Relaxed surfaces of ZnBe4Se5 (Cmc21)

Miller indices refer to the conventional cell with roughly a = 18.5 Å, b = 6.4 Å, c = 6.1 Å. A slab's termination, or an adsorbate's site, needn't be the most stable one. Unless it was free, the lattice is the bulk crystal's, which may come from another functional.

A (100) slab (16 Be, 20 Se and 4 Zn atoms), relaxed in r2SCAN+rVV10 with the first 16 atoms held:
40
Lattice="6.0898 0 0 0 6.3977 0 0 0 30.5375" pbc="T T F"
Be 3.056 2.133 12.471
Se 0.792 2.158 12.533
Se 3.836 4.24 12.533
Be 0.011 4.265 12.471
Se 3.852 1.025 14.226
Se 0.807 5.373 14.226
Be 6.085 1.041 14.303
Be 3.04 5.357 14.303
Se 0.622 1.961 16.234
Zn 3.032 2.102 16.234
Zn 6.077 4.296 16.234
Se 3.667 4.437 16.234
Se 3.852 1.025 18.243
Be 6.085 1.041 18.166
Se 0.807 5.373 18.243
Be 3.04 5.357 18.166
Se 3.586 1.372 6.812
Se 0.541 5.026 6.812
Zn 5.79 0.764 7.357
Zn 2.746 5.634 7.357
Be 3.049 2.136 8.823
Be 0.005 4.262 8.823
Se 0.797 2.17 8.968
Se 3.842 4.227 8.968
Se 3.831 1.049 10.659
Be 0.012 1.068 10.741
Se 0.786 5.349 10.659
Be 3.057 5.329 10.741
Be 3.053 2.133 19.984
Se 0.785 2.151 19.951
Se 3.83 4.247 19.951
Be 0.008 4.265 19.984
Se 3.83 1.038 21.804
Be 0.024 1.099 21.819
Be 3.069 5.299 21.819
Se 0.785 5.36 21.804
Be 2.84 2.448 23.139
Be 5.885 3.95 23.139
Se 0.78 2.117 23.64
Se 3.825 4.281 23.64

A (100) slab (16 Be, 20 Se and 4 Zn atoms), relaxed in r2SCAN+rVV10:
40
Lattice="6.0898 0 0 0 6.3977 0 0 0 30.7308" pbc="T T F"
Se 3.847 1.07 6.973
Se 0.802 5.328 6.973
Be 5.903 0.752 7.456
Be 2.858 5.646 7.456
Se 0.824 2.195 8.705
Se 3.869 4.203 8.705
Be 3.064 2.128 8.751
Be 0.02 4.269 8.751
Zn 0.012 1.105 10.742
Se 3.688 1.236 10.725
Se 0.643 5.161 10.725
Zn 3.057 5.292 10.742
Se 0.835 2.18 12.744
Be 3.067 2.151 12.658
Be 0.023 4.247 12.658
Se 3.88 4.217 12.744
Se 3.863 1.038 14.434
Se 0.818 5.359 14.434
Be 0.036 1.068 14.496
Be 3.081 5.329 14.496
Be 3.081 2.13 16.235
Be 0.036 4.267 16.235
Se 0.818 2.16 16.297
Se 3.863 4.237 16.297
Se 3.88 1.019 17.987
Se 0.835 5.379 17.987
Be 0.023 1.048 18.072
Be 3.067 5.35 18.072
Se 0.643 1.963 20.006
Zn 3.057 2.093 19.989
Zn 0.012 4.304 19.989
Se 3.688 4.435 20.006
Se 3.869 1.004 22.026
Be 0.02 1.071 21.98
Be 3.064 5.327 21.98
Se 0.824 5.394 22.026
Be 2.858 2.447 23.275
Be 5.903 3.95 23.275
Se 0.802 2.129 23.758
Se 3.847 4.269 23.758

A (530) slab (48 Be, 60 Se and 12 Zn atoms), relaxed in r2SCAN+rVV10:
120
Lattice="6.0898 0 0 0 32.0668 0 0 0 23.4797" pbc="T T F"
Se 0.575 31.453 6.745
Se 3.877 23.116 6.821
Se 0.838 12.515 6.946
Se 3.875 16.493 7.047
Se 3.885 29.101 7.026
Se 3.869 3.746 7.062
Se 0.827 5.954 7.115
Se 3.617 10.081 7.064
Se 0.827 18.641 7.059
Se 0.837 25.198 7.126
Zn 2.803 31.15 7.43
Zn 5.889 10.478 7.519
Be 2.824 12.015 7.541
Be 5.889 23.36 7.48
Be 5.892 29.618 7.53
Be 5.913 4.134 7.592
Be 2.879 5.563 7.627
Be 5.923 16.831 7.606
Be 2.878 18.299 7.578
Be 2.903 24.86 7.576
Zn 0.028 0.478 8.836
Be 0.054 13.371 8.828
Se 3.888 13.428 8.817
Se 0.661 21.828 8.756
Zn 3.085 21.959 8.787
Se 0.842 2.785 8.95
Be 3.096 2.779 8.907
Be 3.109 15.532 8.891
Be 0.043 19.667 8.859
Se 3.881 19.653 8.943
Be 0.074 26.216 8.935
Be 3.125 28.291 8.934
Se 3.703 0.612 9.049
Be 0.07 6.881 8.985
Se 3.876 6.943 8.994
Be 3.081 9.046 8.95
Se 0.83 15.484 9.011
Se 3.886 26.174 9.013
Se 0.834 28.34 8.985
Se 0.839 8.969 9.077
Se 3.89 3.828 10.731
Se 0.664 12.194 10.66
Be 0.039 3.768 10.81
Se 3.889 9.982 10.826
Be 0.038 10.052 10.848
Zn 3.08 12.265 10.81
Se 3.872 16.544 10.782
Be 0.051 16.607 10.818
Se 0.826 18.724 10.775
Be 3.096 18.669 10.812
Zn 0.033 22.99 10.816
Se 0.85 25.274 10.811
Se 3.878 29.375 10.779
Be 3.084 31.478 10.845
Se 0.83 5.875 10.873
Be 3.099 5.911 10.854
Se 3.706 23.048 10.902
Be 3.083 25.188 10.865
Be 0.056 29.34 10.859
Se 0.844 31.423 10.863
Be 0.038 0.444 12.614
Se 0.661 2.584 12.578
Be 3.083 15.581 12.631
Be 0.054 19.721 12.626
Se 3.875 19.758 12.606
Be 0.039 26.221 12.635
Se 3.889 26.276 12.617
Be 3.101 28.359 12.62
Se 3.894 0.359 12.669
Zn 3.078 2.642 12.664
Se 3.871 6.909 12.705
Be 0.051 6.964 12.668
Be 3.096 9.025 12.661
Se 0.827 9.088 12.698
Zn 0.035 13.367 12.669
Se 0.844 15.651 12.654
Se 0.845 21.804 12.749
Be 3.084 21.864 12.669
Se 0.834 28.324 12.701
Se 3.709 13.438 12.82
Se 3.883 16.663 14.403
Se 0.658 25.02 14.43
Se 0.836 5.979 14.537
Se 3.874 10.149 14.469
Be 0.036 16.587 14.529
Se 0.831 18.69 14.485
Be 3.115 18.752 14.495
Se 3.887 22.848 14.53
Be 0.08 29.409 14.546
Se 3.879 29.359 14.495
Se 0.842 31.526 14.466
Be 3.119 31.484 14.545
Be 3.088 5.965 14.62
Be 0.064 10.101 14.588
Be 0.051 22.853 14.573
Zn 3.073 25.154 14.644
Zn 0.04 3.673 14.692
Se 3.706 3.805 14.724
Se 0.843 12.205 14.662
Be 3.099 12.262 14.652
Be 5.948 0.772 15.904
Be 5.923 7.334 15.902
Be 2.879 8.802 15.873
Be 5.869 13.617 15.939
Be 5.924 20.07 15.853
Be 2.868 21.499 15.887
Be 2.844 2.273 16
Zn 2.844 15.155 15.96
Zn 5.847 26.549 16.05
Be 2.848 28.081 15.95
Se 3.882 0.434 16.354
Se 3.872 6.992 16.421
Se 0.83 9.139 16.433
Se 0.572 15.551 16.416
Se 3.872 19.678 16.365
Se 0.824 21.887 16.417
Se 3.882 13.118 16.533
Se 0.84 28.598 16.454
Se 0.832 2.516 16.659
Se 3.62 26.246 16.734

A (110) slab (16 Be, 20 Se and 4 Zn atoms), relaxed in r2SCAN+rVV10:
40
Lattice="6.0898 0 0 0 9.8011 0 0 0 25.409" pbc="T T F"
Se 3.852 8.911 6.823
Se 0.818 1.105 7.492
Be 5.854 9.042 7.511
Be 2.886 0.693 7.873
Se 3.844 5.034 8.109
Se 0.683 7.291 8.441
Zn 3.15 7.303 8.502
Be 5.831 5.357 8.703
Be 0.056 1.796 9.448
Se 3.869 1.766 9.5
Be 3.105 3.879 9.83
Se 0.815 3.882 9.897
Zn 0.033 8.084 10.703
Se 3.704 8.107 10.781
Be 3.084 0.427 11.124
Se 0.847 0.522 11.116
Be 0.041 4.501 11.935
Se 3.867 4.555 11.857
Be 3.089 6.605 12.309
Se 0.851 6.532 12.364
Se 3.896 1.181 13.045
Be 0.044 1.108 13.1
Be 3.086 3.212 13.474
Se 0.822 3.158 13.552
Se 3.892 7.191 14.293
Be 0.039 7.287 14.285
Se 0.659 9.408 14.628
Zn 3.078 9.43 14.706
Se 3.86 3.831 15.512
Be 0.06 3.834 15.579
Se 0.824 5.947 15.909
Be 3.101 5.917 15.961
Be 2.786 2.356 16.706
Zn 0.105 0.411 16.907
Se 3.728 0.422 16.968
Se 0.799 2.679 17.3
Be 5.931 7.02 17.536
Se 3.863 6.608 17.917
Be 2.809 8.472 17.898
Se 0.807 8.603 18.586

A (310) slab (24 Be, 30 Se and 6 Zn atoms), relaxed in r2SCAN+rVV10:
60
Lattice="6.0898 0 0 0 13.3388 0 0 0 27.1406" pbc="T T F"
Se 0.816 7.145 6.823
Be 2.792 6.829 7.529
Se 3.611 4.849 7.609
Zn 5.888 5.343 7.943
Se 0.793 10.601 7.924
Se 3.893 8.562 8.304
Be 0.098 8.558 8.38
Be 2.821 10.445 8.418
Se 0.798 0.816 8.777
Be 2.822 0.648 9.346
Be 0.122 12.13 9.366
Se 3.884 12.074 9.404
Be 3.066 4.332 9.692
Se 0.826 4.273 9.836
Be 0.067 2.216 10.315
Se 3.868 2.303 10.294
Se 0.656 7.83 10.464
Zn 3.072 7.927 10.566
Be 0.036 5.822 11.231
Se 3.883 5.751 11.24
Be 3.068 11.634 11.5
Se 0.841 11.7 11.451
Zn 0.037 9.514 12.084
Se 3.712 9.616 12.174
Se 0.825 1.831 12.423
Be 3.086 1.856 12.371
Be 0.04 13.137 12.93
Se 3.893 13.177 12.858
Se 0.828 5.406 13.282
Be 3.094 5.357 13.291
Be 0.049 3.379 13.85
Se 3.873 3.33 13.859
Be 3.084 8.938 14.21
Se 0.848 8.898 14.282
Se 3.87 6.905 14.718
Be 0.041 6.88 14.769
Se 0.667 12.459 14.966
Zn 3.082 12.561 15.057
Be 0.023 10.441 15.641
Se 3.885 10.375 15.689
Be 3.08 2.914 15.909
Se 0.839 2.985 15.9
Zn 0.027 0.809 16.575
Se 3.701 0.906 16.677
Se 0.823 6.433 16.847
Be 3.112 6.52 16.825
Se 3.871 4.463 17.305
Be 0.021 4.404 17.448
Se 0.839 10 17.737
Be 5.867 8.088 17.794
Be 3.167 9.944 17.774
Se 3.843 7.92 18.364
Be 5.865 11.63 18.723
Se 0.848 0.174 18.837
Be 3.143 0.178 18.761
Zn 2.844 3.393 19.198
Se 3.838 11.474 19.217
Se 0.566 3.887 19.532
Be 5.837 1.907 19.612
Se 3.861 1.591 20.317

A (510) slab (32 Be, 40 Se and 8 Zn atoms), relaxed in r2SCAN+rVV10:
80
Lattice="6.0898 0 0 0 18.4836 0 0 0 24.8569" pbc="T T F"
Se 0.514 0.757 6.792
Se 0.788 4.774 6.793
Se 0.787 12.071 7.038
Se 0.784 8.405 7.054
Se 0.788 15.681 7.086
Zn 2.702 0.896 7.505
Be 2.746 4.744 7.518
Be 2.812 8.396 7.565
Be 2.8 12.038 7.637
Be 2.801 15.664 7.664
Se 3.89 6.545 7.904
Zn 0.099 2.805 8.01
Be 0.098 6.51 7.975
Be 0.121 10.244 8.087
Se 3.879 10.205 8.139
Be 0.095 17.51 8.114
Se 3.722 2.935 8.22
Be 0.136 13.868 8.158
Se 3.882 13.856 8.167
Se 3.888 17.443 8.249
Se 0.654 6.325 10.163
Se 0.84 10.319 10.213
Zn 3.065 6.45 10.253
Be 3.065 10.265 10.278
Se 0.829 13.915 10.331
Be 3.086 13.914 10.314
Se 0.824 17.595 10.284
Se 0.834 2.735 10.382
Be 3.068 2.756 10.38
Be 3.085 17.542 10.366
Se 3.897 12.078 11.242
Zn 0.038 8.343 11.334
Be 0.044 12.067 11.307
Be 0.06 15.763 11.324
Be 0.056 0.911 11.382
Se 3.875 0.912 11.355
Se 3.894 4.513 11.447
Be 0.043 4.558 11.366
Se 3.713 8.467 11.411
Se 3.88 15.714 11.387
Se 0.669 11.892 13.446
Se 0.849 15.846 13.41
Se 0.83 0.963 13.502
Be 3.101 0.964 13.475
Se 0.835 4.645 13.47
Be 3.105 4.596 13.533
Be 3.089 8.292 13.55
Zn 3.083 12.016 13.523
Be 3.088 15.801 13.491
Se 0.852 8.281 13.614
Be 0.041 2.817 14.49
Be 0.041 6.445 14.542
Se 3.874 6.445 14.526
Be 0.023 17.603 14.477
Se 3.879 17.625 14.475
Se 3.868 2.764 14.573
Se 3.885 10.04 14.644
Be 0.02 10.094 14.578
Zn 0.02 13.909 14.604
Se 3.699 14.035 14.694
Se 0.843 2.916 16.607
Se 0.677 17.424 16.637
Be 3.14 2.849 16.743
Se 0.837 6.503 16.69
Be 3.181 6.491 16.699
Se 0.835 10.154 16.718
Be 3.166 10.115 16.77
Zn 3.144 17.554 16.847
Be 3.143 13.849 16.882
Se 0.845 13.814 16.952
Be 5.846 4.695 17.193
Be 5.845 8.321 17.22
Be 5.857 11.964 17.292
Be 5.791 15.616 17.339
Zn 5.747 0.98 17.352
Se 3.833 4.679 17.771
Se 3.832 8.288 17.819
Se 3.829 11.954 17.803
Se 3.559 1.118 18.065
Se 3.833 15.585 18.064

A (010) slab (32 Be, 40 Se and 8 Zn atoms), relaxed in r2SCAN+rVV10:
80
Lattice="6.0898 0 0 0 18.5289 0 0 0 24.6862" pbc="T T F"
Se 3.826 7.24 6.807
Se 3.826 11.288 6.807
Se 3.564 0 6.932
Se 3.831 3.698 6.932
Se 3.831 14.831 6.932
Zn 5.803 0 7.474
Be 5.837 3.782 7.541
Be 5.802 7.362 7.467
Be 5.802 11.167 7.467
Be 5.837 14.747 7.541
Se 0.682 9.264 7.846
Zn 3.16 9.264 7.918
Be 3.142 1.897 8.021
Be 3.169 5.513 8.013
Be 3.169 13.016 8.013
Be 3.142 16.632 8.021
Se 0.851 2.007 8.095
Se 0.824 5.589 8.106
Se 0.824 12.94 8.106
Se 0.851 16.522 8.095
Be 0.025 1.926 10.2
Se 3.885 1.991 10.152
Se 3.869 5.569 10.189
Zn 0.025 9.264 10.24
Se 3.869 12.959 10.189
Se 3.885 16.538 10.152
Be 0.025 16.603 10.2
Be 0.037 5.512 10.258
Se 3.702 9.264 10.326
Be 0.037 13.017 10.258
Se 0.666 0 11.105
Zn 3.079 0 11.244
Se 0.832 3.698 11.307
Be 3.103 3.755 11.259
Se 0.853 7.272 11.328
Be 3.092 7.351 11.284
Be 3.092 11.178 11.284
Se 0.853 11.257 11.328
Se 0.832 14.831 11.307
Be 3.103 14.774 11.259
Zn 0.034 0 13.443
Se 3.877 3.698 13.379
Be 0.058 3.755 13.427
Se 3.898 7.272 13.359
Be 0.047 7.351 13.403
Be 0.047 11.178 13.403
Se 3.898 11.257 13.359
Be 0.058 14.774 13.427
Se 3.877 14.831 13.379
Se 3.711 0 13.582
Be 3.082 5.512 14.428
Se 0.657 9.264 14.361
Zn 3.069 9.264 14.446
Be 3.082 13.017 14.428
Be 3.07 1.926 14.486
Se 0.84 1.991 14.534
Se 0.824 5.569 14.497
Se 0.824 12.959 14.497
Se 0.84 16.538 14.534
Be 3.07 16.603 14.486
Se 3.896 2.007 16.591
Se 3.868 5.589 16.58
Se 3.868 12.94 16.58
Se 3.896 16.522 16.591
Be 0.097 1.897 16.665
Be 0.124 5.513 16.673
Be 0.124 13.016 16.673
Be 0.097 16.632 16.665
Zn 0.115 9.264 16.768
Se 3.727 9.264 16.84
Be 2.792 3.782 17.145
Be 2.792 14.747 17.145
Zn 2.758 0 17.212
Be 2.757 7.362 17.219
Be 2.757 11.167 17.219
Se 0.519 0 17.754
Se 0.786 3.698 17.754
Se 0.786 14.831 17.754
Se 0.781 7.24 17.88
Se 0.781 11.288 17.88
